Relaxed structures from a DFT study of B at the coincidence interface of Ru(0001) with N-terminated WC-type TaN(0001)

They can include metastable forms and reference structures, such as a clean host or a free molecule. Learned potentials proposed many of the starting structures, and made any amorphous part.

A periodic cell (BN52Ru95Ta39), relaxed in r2SCAN with the first 42 atoms held:
187
Lattice="10.8172 0 0 -5.4086 9.368 0 -5.4086 3.1227 22.3276" pbc="T T T"
Ta 5.382 3.135 19.034
Ta -2.513 3.827 19.01
Ta 0.411 4.533 19.034
Ta 3.305 5.283 19.022
Ta -4.585 6.02 19.01
Ta -1.65 6.718 19.01
Ta 1.244 7.453 19.029
Ta -6.669 8.159 19.029
Ta -3.723 8.896 19.034
Ta -0.824 9.621 19.022
Ta -8.732 10.321 19.029
Ta -5.82 11.028 19.022
Ta -2.916 11.767 19.061
N -2.916 5.522 20.111
N -0.888 3.342 20.158
N -5.817 4.856 20.158
N -0.02 6.228 20.165
N -4.975 7.676 20.165
N -2.042 8.367 20.158
N -9.161 12.029 20.165
N 2.049 4.13 20.273
N 2.893 6.957 20.268
N 0.831 9.142 20.268
N -7.063 9.834 20.268
N -4.194 10.517 20.273
N -1.194 11.285 20.273
Ru 2.553 5.537 21.945
Ru -0.228 10.146 21.945
Ru -5.663 10.25 21.945
Ru 3.923 3.107 22.012
Ru 1.165 3.283 22.012
Ru -6.988 7.843 22.005
Ru 1.131 7.888 22.005
Ru -8.298 10.202 22.005
Ru -3.017 10.175 22.012
Ru -4.207 3.129 22.051
Ru -1.509 3.239 22.06
Ru -5.596 5.445 22.06
Ru -2.916 5.522 22.095
Ru -0.198 5.599 22.051
Ru -4.342 7.836 22.051
Ru -1.642 7.881 22.06
Ru -2.914 5.52 1.736
Ru -0.22 0.83 1.79
Ru 2.486 0.837 1.802
Ru 5.21 0.834 1.79
Ru 7.913 0.832 1.752
Ru -1.562 3.183 1.753
Ru 1.144 3.186 1.803
Ru 3.847 3.175 1.8
Ru 6.571 3.168 1.771
Ru -0.217 5.545 1.763
Ru 2.492 5.533 1.792
Ru 5.196 5.516 1.753
Ru -4.288 7.848 1.759
Ru -1.566 7.866 1.755
Ru 1.14 7.881 1.756
Ru 3.833 7.855 1.754
Ru -0.207 2.397 3.905
Ru 2.492 2.398 3.93
Ru 5.195 2.403 3.91
Ru 7.91 2.394 3.894
Ru -1.562 4.738 3.886
Ru 1.14 4.74 3.908
Ru 3.839 4.732 3.922
Ru 6.547 4.734 3.874
Ru -2.92 7.084 3.871
Ru -0.212 7.093 3.889
Ru 2.484 7.085 3.911
Ru 5.186 7.076 3.885
Ru -4.268 9.423 3.904
Ru -1.566 9.431 3.904
Ru 1.146 9.435 3.932
Ru 3.846 9.418 3.907
Ru -2.922 5.52 6.02
Ru -0.214 5.527 6.047
Ru 5.199 5.518 6.046
Ru -4.273 7.856 6.039
Ru -1.563 7.86 6.04
Ru 3.835 7.861 6.046
Ru -1.573 3.176 6.053
Ru 1.135 3.188 6.067
Ru 3.851 3.175 6.075
Ru 6.551 3.178 6.071
Ru 2.49 5.526 6.068
Ru 1.139 7.865 6.057
Ru -5.628 10.2 6.054
Ru -2.923 10.196 6.068
Ru -0.21 10.209 6.062
Ru 2.49 10.212 6.069
Ru -1.571 4.75 8.137
Ru -2.919 7.079 8.134
Ru 5.19 7.089 8.144
Ru -0.202 2.383 8.173
Ru 2.48 2.384 8.191
Ru 5.223 2.397 8.206
Ru 7.849 2.413 8.21
Ru 1.147 4.744 8.199
Ru 3.845 4.741 8.197
Ru 6.541 4.711 8.161
Ru -0.204 7.078 8.169
Ru 2.491 7.076 8.197
Ru -4.29 9.419 8.183
Ru -1.557 9.42 8.184
Ru 1.129 9.423 8.196
Ru 3.85 9.408 8.182
Ru 3.863 3.096 10.228
Ru 1.215 3.226 10.236
Ru -1.44 3.265 10.2
Ru 5.221 5.436 10.239
Ru -2.919 5.516 10.186
Ru -0.219 5.585 10.238
Ru -4.34 7.813 10.211
Ru -1.655 7.892 10.217
Ru -3.006 10.187 10.225
Ru 2.529 5.465 10.347
Ru 3.868 7.762 10.273
Ru 1.095 7.888 10.283
Ru 2.536 10.145 10.262
Ru -5.614 10.251 10.349
Ru -0.282 10.171 10.36
B 7.456 2.719 10.764
N 4.235 1.941 11.998
N 2.051 4.113 12.016
N 2.914 6.944 11.98
N 0.832 9.16 11.963
N -7.046 9.848 11.996
N -4.174 10.533 12.014
N 6.975 2.747 12.077
N -0.887 3.354 12.138
N 5.018 4.809 12.102
N -0.004 6.205 12.112
N -4.943 7.706 12.11
N -2.046 8.361 12.124
N -2.916 5.505 12.155
Ta 2.507 2.401 13.21
Ta 3.319 5.283 13.247
Ta -4.586 6.027 13.244
Ta 1.254 7.459 13.231
Ta -6.666 8.167 13.233
Ta -0.82 9.622 13.245
Ta 2.089 10.328 13.235
Ta 5.378 3.135 13.287
Ta -2.497 3.84 13.286
Ta 0.422 4.543 13.262
Ta -1.646 6.717 13.264
Ta -3.723 8.903 13.262
Ta -5.82 11.038 13.256
N -3.751 2.636 14.73
N 2.077 4.075 14.725
N 4.973 4.818 14.742
N 0.01 6.245 14.739
N 2.904 6.968 14.709
N -4.994 7.692 14.736
N -2.065 8.414 14.743
N 0.841 9.134 14.703
N -7.074 9.841 14.71
N -4.15 10.569 14.725
N -1.261 11.292 14.728
N -0.829 3.345 14.753
N -2.909 5.525 14.753
Ta 2.494 2.4 16.14
Ta 5.398 3.124 16.143
Ta -2.499 3.836 16.141
Ta 0.417 4.556 16.143
Ta 3.32 5.284 16.137
Ta -4.582 6.008 16.135
Ta -1.659 6.727 16.138
Ta 1.248 7.447 16.132
Ta -6.66 8.165 16.133
Ta -3.74 8.89 16.141
Ta -0.831 9.612 16.136
Ta 2.079 10.327 16.132
Ta -5.822 11.042 16.14
N -3.751 2.634 17.538
N -0.831 3.342 17.537
N 4.973 4.81 17.535
N -2.915 5.524 17.521
N 0.005 6.244 17.538
N -4.998 7.689 17.537
N -2.067 8.417 17.535
N 2.072 4.072 17.559
N 2.9 6.965 17.554
N 0.836 9.134 17.554
N -7.072 9.837 17.555
N -4.151 10.566 17.56
N -1.256 11.297 17.559

A periodic cell (BN52Ru96Ta39), relaxed in r2SCAN with the first 42 atoms held:
188
Lattice="10.8172 0 0 -5.4086 9.368 0 -5.4086 3.1227 22.3276" pbc="T T T"
Ta 5.382 3.135 19.034
Ta -2.513 3.827 19.01
Ta 0.411 4.533 19.034
Ta 3.305 5.283 19.022
Ta -4.585 6.02 19.01
Ta -1.65 6.718 19.01
Ta 1.244 7.453 19.029
Ta -6.669 8.159 19.029
Ta -3.723 8.896 19.034
Ta -0.824 9.621 19.022
Ta -8.732 10.321 19.029
Ta -5.82 11.028 19.022
Ta -2.916 11.767 19.061
N -2.916 5.522 20.111
N -0.888 3.342 20.158
N -5.817 4.856 20.158
N -0.02 6.228 20.165
N -4.975 7.676 20.165
N -2.042 8.367 20.158
N -9.161 12.029 20.165
N 2.049 4.13 20.273
N 2.893 6.957 20.268
N 0.831 9.142 20.268
N -7.063 9.834 20.268
N -4.194 10.517 20.273
N -1.194 11.285 20.273
Ru 2.553 5.537 21.945
Ru -0.228 10.146 21.945
Ru -5.663 10.25 21.945
Ru 3.923 3.107 22.012
Ru 1.165 3.283 22.012
Ru -6.988 7.843 22.005
Ru 1.131 7.888 22.005
Ru -8.298 10.202 22.005
Ru -3.017 10.175 22.012
Ru -4.207 3.129 22.051
Ru -1.509 3.239 22.06
Ru -5.596 5.445 22.06
Ru -2.916 5.522 22.095
Ru -0.198 5.599 22.051
Ru -4.342 7.836 22.051
Ru -1.642 7.881 22.06
Ru -1.56 3.182 1.748
Ru -2.916 5.522 1.731
Ru 5.198 5.518 1.748
Ru -1.567 7.866 1.748
Ru -0.221 0.829 1.785
Ru 2.486 0.839 1.797
Ru 5.209 0.834 1.785
Ru 7.916 0.831 1.752
Ru 1.145 3.186 1.797
Ru 3.848 3.174 1.797
Ru 6.573 3.171 1.755
Ru -0.215 5.547 1.756
Ru 2.49 5.534 1.785
Ru -4.288 7.848 1.755
Ru 1.14 7.879 1.752
Ru 3.833 7.856 1.752
Ru -0.204 2.4 3.897
Ru 2.493 2.398 3.922
Ru 5.198 2.403 3.902
Ru 7.912 2.396 3.875
Ru -1.559 4.741 3.859
Ru 1.137 4.738 3.901
Ru 3.842 4.734 3.898
Ru 6.548 4.736 3.859
Ru -2.919 7.087 3.859
Ru -0.215 7.093 3.876
Ru 2.485 7.086 3.906
Ru 5.19 7.075 3.875
Ru -4.264 9.423 3.902
Ru -1.568 9.431 3.897
Ru 1.147 9.43 3.906
Ru 3.847 9.416 3.906
Ru -0.204 0.841 6.016
Ru 5.191 0.844 6.016
Ru 7.905 0.844 6.035
Ru -1.561 3.183 6.027
Ru 6.558 3.182 6.029
Ru -2.916 5.523 6.006
Ru -0.217 5.528 6.029
Ru 2.49 5.514 6.016
Ru 5.199 5.519 6.027
Ru -4.271 7.856 6.029
Ru -1.568 7.865 6.027
Ru 1.132 7.864 6.035
Ru 3.849 7.858 6.036
Ru 1.136 3.189 6.06
Ru 3.855 3.18 6.059
Ru -2.921 10.198 6.059
Ru -1.567 4.742 8.129
Ru 6.552 4.743 8.129
Ru 2.495 7.017 8.149
Ru -2.915 7.08 8.129
Ru -0.213 2.379 8.178
Ru 2.493 2.399 8.177
Ru 5.21 2.378 8.184
Ru 7.902 2.403 8.151
Ru 1.153 4.762 8.187
Ru 3.83 4.754 8.178
Ru -0.216 7.08 8.15
Ru 5.201 7.081 8.152
Ru -4.292 9.425 8.187
Ru -1.546 9.432 8.177
Ru 1.081 9.456 8.15
Ru 3.901 9.461 8.15
B 2.492 8.644 9.438
Ru 3.877 3.125 10.2
Ru -1.479 3.235 10.208
Ru 1.177 3.233 10.204
Ru 6.615 3.165 10.202
Ru 5.203 5.422 10.209
Ru -2.917 5.522 10.184
Ru -0.232 5.585 10.202
Ru -4.311 7.815 10.204
Ru -1.653 7.91 10.208
Ru -2.977 10.21 10.203
Ru 2.531 5.417 10.36
Ru -0.322 10.226 10.357
Ru -5.549 10.291 10.36
Ru 3.96 7.743 10.457
Ru 0.977 7.823 10.457
Ru 2.543 10.366 10.455
N 4.194 1.919 12.021
N 2.06 4.112 12.021
N 2.931 6.942 12.049
N 0.802 9.118 12.048
N -7.066 9.873 12.048
N -4.181 10.535 12.022
N 7.045 2.65 12.101
N -0.886 3.345 12.126
N 5.002 4.854 12.126
N 0.001 6.217 12.102
N -4.973 7.698 12.102
N -2.042 8.366 12.126
N -2.915 5.521 12.16
Ta 2.493 2.399 13.222
Ta 5.388 3.123 13.262
Ta -2.512 3.827 13.261
Ta 0.419 4.544 13.263
Ta 3.312 5.274 13.273
Ta -4.584 6.02 13.26
Ta -1.649 6.716 13.261
Ta 1.254 7.447 13.279
Ta -6.667 8.17 13.279
Ta -3.736 8.898 13.261
Ta -0.835 9.62 13.273
Ta 2.076 10.317 13.279
Ta -5.814 11.039 13.273
N -3.755 2.635 14.744
N -0.834 3.345 14.748
N 2.07 4.071 14.734
N 4.976 4.808 14.748
N 0.004 6.238 14.744
N 2.905 6.963 14.739
N -4.996 7.691 14.744
N -2.071 8.412 14.748
N 0.831 9.128 14.739
N -7.074 9.842 14.739
N -4.152 10.565 14.734
N -1.256 11.297 14.734
N -2.915 5.522 14.756
Ta 2.493 2.399 16.145
Ta 5.398 3.123 16.145
Ta -2.501 3.836 16.14
Ta 0.413 4.553 16.145
Ta 3.319 5.279 16.148
Ta -4.583 6.005 16.14
Ta -1.663 6.724 16.14
Ta -3.741 8.889 16.145
Ta -0.834 9.611 16.147
Ta -5.824 11.042 16.148
Ta 1.245 7.444 16.152
Ta -6.66 8.164 16.152
Ta 2.077 10.326 16.151
N -3.752 2.637 17.542
N -0.833 3.342 17.538
N 4.973 4.807 17.538
N -2.916 5.522 17.521
N 0.001 6.241 17.542
N -4.997 7.688 17.542
N -2.07 8.415 17.538
N 2.07 4.07 17.563
N 2.899 6.962 17.563
N 0.833 9.133 17.563
N -7.072 9.837 17.563
N -4.151 10.565 17.563
N -1.257 11.298 17.562

A periodic cell (BN52Ru95Ta39), relaxed in r2SCAN with the first 42 atoms held:
187
Lattice="10.8172 0 0 -5.4086 9.368 0 -5.4086 3.1227 22.3276" pbc="T T T"
Ta 5.382 3.135 19.034
Ta -2.513 3.827 19.01
Ta 0.411 4.533 19.034
Ta 3.305 5.283 19.022
Ta -4.585 6.02 19.01
Ta -1.65 6.718 19.01
Ta 1.244 7.453 19.029
Ta -6.669 8.159 19.029
Ta -3.723 8.896 19.034
Ta -0.824 9.621 19.022
Ta -8.732 10.321 19.029
Ta -5.82 11.028 19.022
Ta -2.916 11.767 19.061
N -2.916 5.522 20.111
N -0.888 3.342 20.158
N -5.817 4.856 20.158
N -0.02 6.228 20.165
N -4.975 7.676 20.165
N -2.042 8.367 20.158
N -9.161 12.029 20.165
N 2.049 4.13 20.273
N 2.893 6.957 20.268
N 0.831 9.142 20.268
N -7.063 9.834 20.268
N -4.194 10.517 20.273
N -1.194 11.285 20.273
Ru 2.553 5.537 21.945
Ru -0.228 10.146 21.945
Ru -5.663 10.25 21.945
Ru 3.923 3.107 22.012
Ru 1.165 3.283 22.012
Ru -6.988 7.843 22.005
Ru 1.131 7.888 22.005
Ru -8.298 10.202 22.005
Ru -3.017 10.175 22.012
Ru -4.207 3.129 22.051
Ru -1.509 3.239 22.06
Ru -5.596 5.445 22.06
Ru -2.916 5.522 22.095
Ru -0.198 5.599 22.051
Ru -4.342 7.836 22.051
Ru -1.642 7.881 22.06
Ru -2.904 5.518 1.739
Ru -0.208 0.824 1.79
Ru 2.496 0.832 1.806
Ru 5.219 0.83 1.788
Ru 7.927 0.825 1.755
Ru -1.548 3.175 1.755
Ru 1.153 3.18 1.806
Ru 3.862 3.17 1.799
Ru 6.585 3.164 1.759
Ru -0.205 5.541 1.764
Ru 2.5 5.529 1.788
Ru 5.21 5.514 1.755
Ru -4.276 7.845 1.763
Ru -1.555 7.859 1.755
Ru 1.15 7.872 1.753
Ru 3.846 7.85 1.756
Ru -0.18 2.373 3.914
Ru 2.518 2.386 3.928
Ru 5.226 2.385 3.903
Ru 7.938 2.381 3.89
Ru -1.534 4.728 3.877
Ru 1.162 4.733 3.902
Ru 3.862 4.734 3.903
Ru 6.573 4.724 3.869
Ru -2.899 7.076 3.882
Ru -0.185 7.079 3.888
Ru 2.51 7.072 3.909
Ru 5.213 7.068 3.891
Ru -4.243 9.412 3.917
Ru -1.542 9.419 3.905
Ru 1.174 9.415 3.903
Ru 3.876 9.404 3.915
Ru -1.517 3.153 6.046
Ru 3.925 3.181 6.027
Ru 6.6 3.153 6.039
Ru -2.881 5.502 6.029
Ru 5.238 5.507 6.043
Ru -1.531 7.827 6.031
Ru -0.159 10.18 6.049
Ru 1.151 3.171 6.05
Ru -0.173 5.502 6.054
Ru 2.516 5.503 6.067
Ru 1.182 7.848 6.053
Ru 3.878 7.839 6.059
Ru -4.228 7.851 6.067
Ru -5.577 10.183 6.094
Ru -2.881 10.176 6.074
Ru 2.536 10.178 6.06
Ru 2.573 2.433 8.084
Ru -1.517 4.711 8.145
Ru 6.598 4.703 8.136
Ru -0.131 2.348 8.235
Ru 5.271 2.349 8.175
Ru 7.97 2.357 8.155
Ru 1.185 4.681 8.243
Ru 3.885 4.735 8.179
Ru -2.876 7.048 8.151
Ru 2.519 7.039 8.212
Ru -0.157 7.058 8.162
Ru 5.244 7.064 8.17
Ru -1.501 9.38 8.163
Ru 1.181 9.398 8.209
Ru 3.895 9.373 8.208
Ru -4.182 9.424 8.293
B -2.544 10.506 9.641
Ru 3.983 3.092 10.206
Ru 6.69 3.087 10.208
Ru -1.418 3.217 10.228
Ru 5.248 5.393 10.215
Ru -2.892 5.48 10.189
Ru -0.22 5.608 10.242
Ru -1.623 7.819 10.24
Ru 3.864 7.737 10.283
Ru -4.314 7.754 10.27
Ru 1.112 7.87 10.298
Ru 2.614 10.193 10.273
Ru 1.425 2.758 10.39
Ru 2.567 5.385 10.355
Ru -5.635 10.188 10.389
Ru -0.327 10.166 10.366
N 4.174 1.963 12.04
N 1.999 4.101 11.985
N 2.866 6.954 11.98
N 0.781 9.165 11.968
N -7.104 9.864 12.026
N -4.272 10.631 12
N 7.005 2.692 12.128
N -0.908 3.383 12.134
N 4.991 4.867 12.128
N -0.039 6.223 12.118
N -4.993 7.708 12.117
N -2.122 8.388 12.086
N -2.944 5.535 12.163
Ta 2.465 2.416 13.216
Ta 3.277 5.295 13.239
Ta 1.216 7.471 13.239
Ta -6.702 8.177 13.244
Ta -3.772 8.94 13.227
Ta -0.871 9.628 13.234
Ta 2.039 10.333 13.242
Ta 5.354 3.145 13.268
Ta -2.542 3.847 13.27
Ta 0.385 4.564 13.266
Ta -4.608 6.038 13.269
Ta -1.679 6.746 13.26
Ta -5.871 11.056 13.268
N -3.78 2.645 14.746
N 2.051 4.086 14.721
N 4.95 4.822 14.746
N -0.017 6.261 14.74
N 2.879 6.973 14.709
N -5.022 7.706 14.736
N -2.097 8.432 14.73
N 0.806 9.142 14.71
N -7.105 9.844 14.724
N -4.183 10.585 14.723
N -1.284 11.304 14.73
N -0.861 3.359 14.752
N -2.936 5.536 14.756
Ta 2.475 2.408 16.142
Ta 5.379 3.131 16.145
Ta -2.519 3.846 16.142
Ta 0.396 4.565 16.143
Ta 3.302 5.29 16.136
Ta -4.601 6.017 16.139
Ta -1.681 6.737 16.137
Ta 1.227 7.454 16.135
Ta -6.68 8.173 16.136
Ta -3.762 8.9 16.133
Ta -0.853 9.62 16.134
Ta 2.058 10.333 16.137
Ta -5.843 11.051 16.143
N -3.762 2.64 17.541
N -0.843 3.348 17.537
N 4.96 4.815 17.536
N -2.927 5.53 17.521
N -0.009 6.25 17.538
N -5.008 7.696 17.538
N -2.082 8.424 17.533
N 2.061 4.077 17.559
N 2.889 6.969 17.555
N 0.823 9.138 17.554
N -7.083 9.841 17.557
N -4.162 10.569 17.559
N -1.269 11.301 17.56

A periodic cell (BN52Ru95Ta39), relaxed in r2SCAN with the first 42 atoms held:
187
Lattice="10.8172 0 0 -5.4086 9.368 0 -5.4086 3.1227 22.3276" pbc="T T T"
Ta 5.382 3.135 19.034
Ta -2.513 3.827 19.01
Ta 0.411 4.533 19.034
Ta 3.305 5.283 19.022
Ta -4.585 6.02 19.01
Ta -1.65 6.718 19.01
Ta 1.244 7.453 19.029
Ta -6.669 8.159 19.029
Ta -3.723 8.896 19.034
Ta -0.824 9.621 19.022
Ta -8.732 10.321 19.029
Ta -5.82 11.028 19.022
Ta -2.916 11.767 19.061
N -2.916 5.522 20.111
N -0.888 3.342 20.158
N -5.817 4.856 20.158
N -0.02 6.228 20.165
N -4.975 7.676 20.165
N -2.042 8.367 20.158
N -9.161 12.029 20.165
N 2.049 4.13 20.273
N 2.893 6.957 20.268
N 0.831 9.142 20.268
N -7.063 9.834 20.268
N -4.194 10.517 20.273
N -1.194 11.285 20.273
Ru 2.553 5.537 21.945
Ru -0.228 10.146 21.945
Ru -5.663 10.25 21.945
Ru 3.923 3.107 22.012
Ru 1.165 3.283 22.012
Ru -6.988 7.843 22.005
Ru 1.131 7.888 22.005
Ru -8.298 10.202 22.005
Ru -3.017 10.175 22.012
Ru -4.207 3.129 22.051
Ru -1.509 3.239 22.06
Ru -5.596 5.445 22.06
Ru -2.916 5.522 22.095
Ru -0.198 5.599 22.051
Ru -4.342 7.836 22.051
Ru -1.642 7.881 22.06
Ru -2.912 5.52 1.736
Ru 3.837 7.851 1.749
Ru -0.216 0.829 1.793
Ru 2.491 0.836 1.802
Ru 5.215 0.833 1.79
Ru 7.919 0.83 1.754
Ru -1.556 3.18 1.753
Ru 1.149 3.184 1.797
Ru 3.855 3.171 1.8
Ru 6.577 3.165 1.76
Ru -0.209 5.546 1.758
Ru 2.496 5.532 1.788
Ru 5.202 5.514 1.753
Ru -4.283 7.844 1.756
Ru -1.56 7.865 1.75
Ru 1.145 7.877 1.753
Ru -0.192 2.394 3.901
Ru 2.505 2.393 3.921
Ru 5.207 2.392 3.915
Ru 7.923 2.385 3.884
Ru -1.55 4.74 3.862
Ru 1.152 4.74 3.902
Ru 3.848 4.725 3.903
Ru 6.559 4.729 3.866
Ru -2.901 7.079 3.866
Ru -0.2 7.091 3.883
Ru 2.496 7.08 3.906
Ru 5.194 7.067 3.88
Ru -4.256 9.415 3.899
Ru -1.551 9.427 3.896
Ru 1.158 9.426 3.91
Ru 3.86 9.408 3.906
Ru -1.563 3.177 6.012
Ru 1.173 3.189 6.044
Ru 6.578 3.164 6.05
Ru -2.898 5.512 6.017
Ru -0.201 5.526 6.042
Ru 5.211 5.502 6.037
Ru -4.263 7.815 6.009
Ru -1.545 7.864 6.047
Ru -5.611 10.193 6.048
Ru 3.858 3.158 6.071
Ru 2.51 5.525 6.061
Ru 1.164 7.86 6.051
Ru 3.861 7.855 6.051
Ru -2.885 10.203 6.05
Ru -0.181 10.196 6.068
Ru 2.52 10.197 6.052
Ru -0.186 2.429 8.127
Ru -1.552 4.734 8.137
Ru 6.569 4.722 8.142
Ru -2.898 7.067 8.135
Ru -4.229 9.369 8.08
Ru 2.489 2.362 8.22
Ru 5.225 2.371 8.198
Ru 7.938 2.374 8.175
Ru 3.847 4.707 8.183
Ru 1.16 4.765 8.181
Ru 5.196 7.042 8.152
Ru -0.192 7.096 8.16
Ru 2.52 7.082 8.204
Ru -1.553 9.447 8.201
Ru 1.193 9.411 8.202
Ru 3.911 9.415 8.245
B -5.385 10.286 9.581
Ru 6.654 3.119 10.228
Ru -1.455 3.211 10.218
Ru 1.18 3.316 10.238
Ru 5.197 5.37 10.226
Ru -2.902 5.518 10.185
Ru -0.22 5.629 10.215
Ru -4.349 7.76 10.19
Ru -1.663 7.938 10.223
Ru 3.88 2.988 10.27
Ru 2.53 5.472 10.312
Ru 3.89 7.759 10.312
Ru 1.126 7.867 10.282
Ru -0.101 10.175 10.312
Ru 2.628 10.236 10.331
Ru -3.41 10.216 10.367
N 4.167 1.937 12.042
N 2.045 4.096 12.036
N 2.893 6.956 11.986
N 0.796 9.123 12.005
N -7.134 9.866 12.045
N 7.023 2.666 12.128
N -0.874 3.315 12.118
N 4.989 4.855 12.132
N -0.026 6.2 12.115
N -4.985 7.716 12.099
N -2.064 8.396 12.111
N -4.2 10.586 12.122
N -2.927 5.526 12.16
Ta 1.234 7.447 13.244
Ta -6.691 8.179 13.236
Ta -3.743 8.902 13.248
Ta 2.495 2.409 13.254
Ta 5.371 3.143 13.268
Ta -2.521 3.838 13.258
Ta 0.399 4.54 13.261
Ta 3.293 5.295 13.259
Ta -4.596 6.036 13.259
Ta -1.663 6.726 13.261
Ta -0.835 9.618 13.252
Ta 2.051 10.319 13.251
Ta -5.854 11.024 13.265
N -3.763 2.646 14.746
N -0.846 3.354 14.747
N 2.063 4.081 14.736
N 4.965 4.819 14.747
N -0.008 6.243 14.74
N 2.891 6.968 14.717
N -5.004 7.696 14.738
N -2.078 8.418 14.744
N 0.82 9.126 14.723
N -7.093 9.835 14.731
N -1.262 11.301 14.74
N -2.925 5.529 14.753
N -4.162 10.568 14.751
Ta 5.393 3.128 16.146
Ta -2.508 3.84 16.138
Ta 0.405 4.558 16.144
Ta 3.311 5.286 16.142
Ta -4.591 6.011 16.138
Ta -1.67 6.728 16.138
Ta 1.237 7.446 16.138
Ta -6.67 8.166 16.137
Ta -3.749 8.892 16.143
Ta -0.839 9.614 16.141
Ta 2.069 10.328 16.142
Ta -5.833 11.043 16.142
Ta 2.486 2.402 16.154
N -3.755 2.637 17.541
N -0.837 3.343 17.537
N 4.967 4.811 17.537
N -2.921 5.524 17.521
N -0.003 6.244 17.539
N -5.004 7.69 17.539
N -2.074 8.418 17.536
N 2.066 4.074 17.563
N 2.894 6.966 17.557
N 0.83 9.134 17.558
N -7.077 9.837 17.558
N -4.157 10.566 17.564
N -1.26 11.298 17.563
